Relaxed crystal structures

Li2CaPd2 (I4/mmm), relaxed in PBEsol:
{"group": "I4/mmm", "cell": {"a": 3.888, "c": 11.942}, "sites": [["Ca", "2a", 0, 0, 0], ["Li", "4d", 0, 0.5, 0.25], ["Pd", "4e", 0, 0, 0.3905]]}

CaFe2Si2 (I4/mmm), relaxed in PBEsol:
{"group": "I4/mmm", "cell": {"a": 3.876, "c": 9.877}, "sites": [["Ca", "2a", 0, 0, 0], ["Fe", "4d", 0, 0.5, 0.25], ["Si", "4e", 0, 0, 0.3683]]}

CaCo2Ge2 (I4/mmm), relaxed in PBEsol:
{"group": "I4/mmm", "cell": {"a": 3.911, "c": 10.229}, "sites": [["Ca", "2a", 0, 0, 0], ["Co", "4d", 0, 0.5, 0.25], ["Ge", "4e", 0, 0, 0.3692]]}
